Relaxed structures: R-3 CaSnO3(0001) on Fm-3m Li2Te(111)

3 cells of CaSnO3(0001) on 4 of Li2Te(111), with [01-10] along [10-1]; the film is strained by −3.8% and −3.8% in the plane and +3.5% along its normal. The learned potential PET-MAD placed the film on the substrate, for up to three pairs of terminations. DFT then relaxed up to 6 Å on each side of the interface, with the rest of the substrate held and the rest of the film rigid, and the same atoms of each slab alone.

The interface (24 Ca, 40 Li, 72 O, 24 Sn and 20 Te atoms), relaxed in r2SCAN+rVV10:
180
Lattice="9.1698 0 0 -4.5849 7.9413 0 0 0 51.2" pbc="T T F"
Li 2.299 1.327 6.587
Li 6.884 1.327 6.587
Li 0.007 5.297 6.587
Li 4.592 5.297 6.587
Te 0.005 2.649 7.254
Te 4.59 2.649 7.254
Te -2.288 6.619 7.254
Te 2.297 6.619 7.254
Li 0.007 0.005 8.22
Li 4.592 0.005 8.22
Li -2.285 3.975 8.22
Li 2.3 3.975 8.22
Li -0.001 2.646 10.066
Li 4.584 2.646 10.066
Li -2.293 6.617 10.066
Li 2.292 6.617 10.066
Te 0 0 11.003
Te 4.585 0 11.003
Te -2.292 3.971 11.003
Te 2.292 3.971 11.003
Li 2.292 1.324 11.939
Li 6.877 1.324 11.939
Li 0 5.294 11.939
Li 4.585 5.294 11.939
Li 0 0 13.811
Li 4.585 0 13.811
Li -2.292 3.971 13.811
Li 2.292 3.971 13.811
Te 2.292 1.324 14.747
Te 6.877 1.324 14.747
Te 0 5.294 14.747
Te 4.585 5.294 14.747
Li 0 2.647 15.683
Li 4.585 2.647 15.683
Li -2.292 6.618 15.683
Li 2.292 6.618 15.683
Li 2.292 1.324 17.555
Li 6.877 1.324 17.555
Li 0 5.294 17.555
Li 4.585 5.294 17.555
Te -0.012 2.625 18.464
Te 4.608 2.641 18.488
Te -2.296 6.613 18.491
Te 2.287 6.629 18.494
Li 2.276 3.954 19.272
Li 9.153 0.003 19.433
Li -2.256 3.947 19.423
Li 4.591 0.01 19.484
Li -2.13 6.685 21.217
Li 4.575 2.437 21.337
Li -0.01 2.629 21.296
Li 2.14 6.638 21.36
Li 4.578 5.261 21.612
Te 2.319 3.917 21.945
Te 6.846 3.974 22.225
Te 4.602 7.887 22.242
Te -0.012 7.881 22.359
Li 3.7 1.399 24.446
Ca 6.76 1.374 24.5
Li -0.888 4.036 24.482
Ca -2.379 6.682 24.519
Li 3.727 6.707 24.489
Ca 2.181 4.045 24.866
O 8.376 0.34 25.729
O 2.29 0.703 25.666
O 3.889 2.949 25.675
O 0.387 3.093 25.665
O 6.875 3.295 25.73
O -0.74 5.605 25.674
O 5.025 5.785 25.667
O 2.279 6.064 25.677
O 5.071 0.527 25.751
Sn 0.655 1.364 26.687
Sn 5.265 4.036 26.691
Sn 0.647 6.697 26.697
Sn 3.727 1.387 27.075
Sn -0.874 4.018 27.077
Sn 3.712 6.69 27.079
O 2.095 2.064 28.04
O 3.942 4.939 28.045
O 0.531 5.092 28.043
O -0.61 2.299 28.094
O 5.08 2.476 28.1
O -2.485 4.698 28.08
O 2.093 7.315 28.104
O -0.64 7.591 28.084
O -4.061 7.745 28.077
Ca 6.77 1.384 29.083
Ca 2.191 4.031 29.106
Ca -2.396 6.676 29.106
Ca 0.659 1.384 29.904
Ca 5.246 4.028 29.906
Ca 0.662 6.678 29.907
O 2.337 0.313 30.935
O 8.065 0.466 30.936
O 5.335 0.723 30.935
O 6.922 2.96 30.935
O 3.48 3.114 30.936
O 0.75 3.37 30.935
O 2.337 5.607 30.935
O -1.105 5.761 30.936
O 5.335 6.017 30.935
Sn 3.717 1.383 31.961
Sn -0.868 4.03 31.961
Sn 3.717 6.677 31.961
Sn 6.774 1.383 32.303
Sn 2.189 4.03 32.303
Sn -2.396 6.677 32.303
O 5.158 2.043 33.328
O 2.425 2.3 33.328
O -1.015 2.452 33.328
O 0.573 4.691 33.328
O -2.16 4.947 33.328
O 3.57 5.099 33.328
O -4.012 7.338 33.328
O 2.425 7.594 33.328
O -1.015 7.746 33.328
Ca 0.662 1.383 34.359
Ca 5.247 4.03 34.359
Ca 0.662 6.677 34.359
Ca 3.718 1.383 35.168
Ca -0.867 4.03 35.168
Ca 3.718 6.677 35.168
O 5.393 0.313 36.199
O 1.952 0.466 36.199
O 8.391 0.723 36.199
O 0.808 2.96 36.199
O 6.537 3.114 36.199
O 3.806 3.37 36.199
O 5.393 5.607 36.199
O 1.952 5.761 36.199
O -0.778 6.017 36.199
Sn 6.774 1.383 37.224
Sn 2.189 4.03 37.224
Sn -2.396 6.677 37.224
Sn 0.661 1.383 37.567
Sn 5.246 4.03 37.567
Sn 0.661 6.677 37.567
O -0.955 2.043 38.592
O 5.482 2.3 38.592
O 2.042 2.452 38.592
O 3.63 4.691 38.592
O 0.897 4.947 38.592
O -2.543 5.099 38.592
O -0.955 7.338 38.592
O -3.688 7.594 38.592
O 2.042 7.746 38.592
Ca 3.718 1.383 39.623
Ca -0.867 4.03 39.623
Ca 3.718 6.677 39.623
Ca 6.776 1.383 40.428
Ca 2.191 4.03 40.428
Ca -2.394 6.677 40.428
O 8.467 0.339 41.456
O 5.024 0.439 41.456
O 2.251 0.725 41.456
O 3.882 2.986 41.456
O 0.439 3.086 41.456
O 6.836 3.372 41.456
O -0.702 5.633 41.456
O 5.024 5.733 41.456
O 2.251 6.019 41.456
Sn 0.663 1.383 42.571
Sn 5.248 4.03 42.571
Sn 0.663 6.677 42.571
Sn 3.72 1.384 42.762
Sn -0.864 4.031 42.762
Sn 3.721 6.678 42.762
O 2.15 2.049 43.844
O -0.662 2.335 43.842
O 5.086 2.407 43.844
O -2.435 4.696 43.844
O 3.922 4.982 43.842
O 0.501 5.054 43.844
O 2.15 7.343 43.844
O -0.662 7.629 43.842
O -4.084 7.701 43.844
Ca 6.777 1.38 44.654
Ca 2.192 4.027 44.654
Ca -2.393 6.675 44.654

The strained slab of R-3 CaSnO3(0001) alone (24 Ca, 72 O and 24 Sn atoms), relaxed in r2SCAN+rVV10:
120
Lattice="9.1698 0 0 -4.5849 7.9413 0 0 0 33.6" pbc="T T F"
Ca 6.776 1.363 6.941
Ca 2.191 4.011 6.941
Ca -2.394 6.657 6.941
O 8.48 0.336 7.711
O 5.034 0.402 7.711
O 2.229 0.705 7.71
O 0.449 3.048 7.71
O 3.894 2.983 7.711
O 6.813 3.353 7.71
O -0.69 5.63 7.71
O 5.034 5.695 7.71
O 2.228 6 7.71
Sn 0.663 1.363 8.801
Sn 5.247 4.01 8.801
Sn 0.662 6.658 8.801
Sn 3.719 1.363 8.983
Sn -0.866 4.01 8.982
Sn 3.719 6.657 8.982
O 2.135 2.029 10.097
O -0.65 2.306 10.097
O 5.087 2.402 10.097
O -2.45 4.676 10.096
O 0.502 5.049 10.097
O 3.935 4.954 10.097
O 2.135 7.323 10.097
O -0.65 7.601 10.098
O -4.083 7.696 10.097
Ca 6.775 1.363 11.138
Ca 2.191 4.011 11.138
Ca -2.394 6.657 11.138
Ca 0.662 1.364 11.947
Ca 5.247 4.011 11.947
Ca 0.662 6.658 11.947
O 2.339 0.293 12.971
O 8.067 0.447 12.972
O 5.336 0.704 12.971
O 6.923 2.94 12.971
O 3.482 3.094 12.972
O 0.751 3.351 12.971
O 2.339 5.587 12.971
O -1.103 5.741 12.972
O 5.336 5.998 12.971
Sn 3.719 1.364 13.996
Sn -0.866 4.011 13.996
Sn 3.719 6.658 13.996
Sn 6.776 1.364 14.339
Sn 2.191 4.011 14.339
Sn -2.394 6.658 14.339
O 5.16 2.024 15.364
O 2.427 2.28 15.364
O -1.013 2.433 15.364
O 0.575 4.671 15.364
O -2.158 4.927 15.364
O 3.572 5.08 15.364
O -4.01 7.318 15.364
O 2.427 7.574 15.364
O -1.013 7.727 15.364
Ca 0.663 1.363 16.395
Ca 5.248 4.01 16.395
Ca 0.663 6.658 16.395
Ca 3.719 1.363 17.204
Ca -0.865 4.011 17.204
Ca 3.719 6.658 17.204
O 5.395 0.293 18.234
O 1.954 0.447 18.235
O 8.393 0.704 18.235
O 0.81 2.94 18.234
O 6.538 3.094 18.235
O 3.808 3.351 18.235
O 5.395 5.587 18.234
O 1.954 5.741 18.235
O -0.777 5.998 18.235
Sn 6.776 1.364 19.26
Sn 2.191 4.011 19.26
Sn -2.394 6.658 19.26
Sn 0.663 1.364 19.603
Sn 5.248 4.011 19.603
Sn 0.663 6.658 19.603
O -0.953 2.024 20.628
O 5.483 2.28 20.628
O 2.044 2.433 20.628
O 3.631 4.671 20.628
O 0.899 4.927 20.628
O -2.541 5.08 20.628
O -0.953 7.318 20.628
O -3.686 7.574 20.628
O 2.044 7.727 20.628
Ca 3.72 1.363 21.658
Ca -0.865 4.01 21.658
Ca 3.72 6.658 21.658
Ca 6.778 1.364 22.464
Ca 2.193 4.011 22.464
Ca -2.392 6.658 22.464
O 8.469 0.32 23.492
O 5.026 0.42 23.492
O 2.252 0.706 23.491
O 3.884 2.967 23.492
O 0.441 3.067 23.492
O 6.837 3.353 23.491
O -0.701 5.614 23.492
O 5.026 5.714 23.492
O 2.253 6 23.491
Sn 0.665 1.363 24.607
Sn 5.25 4.01 24.607
Sn 0.665 6.658 24.607
Sn 3.722 1.364 24.798
Sn -0.863 4.011 24.798
Sn 3.722 6.659 24.798
O 2.152 2.03 25.88
O -0.661 2.316 25.878
O 5.088 2.388 25.88
O -2.433 4.677 25.88
O 0.503 5.035 25.88
O 3.924 4.963 25.878
O 2.152 7.324 25.88
O -0.661 7.61 25.878
O -4.082 7.682 25.88
Ca 6.778 1.361 26.69
Ca 2.194 4.008 26.69
Ca -2.391 6.655 26.69
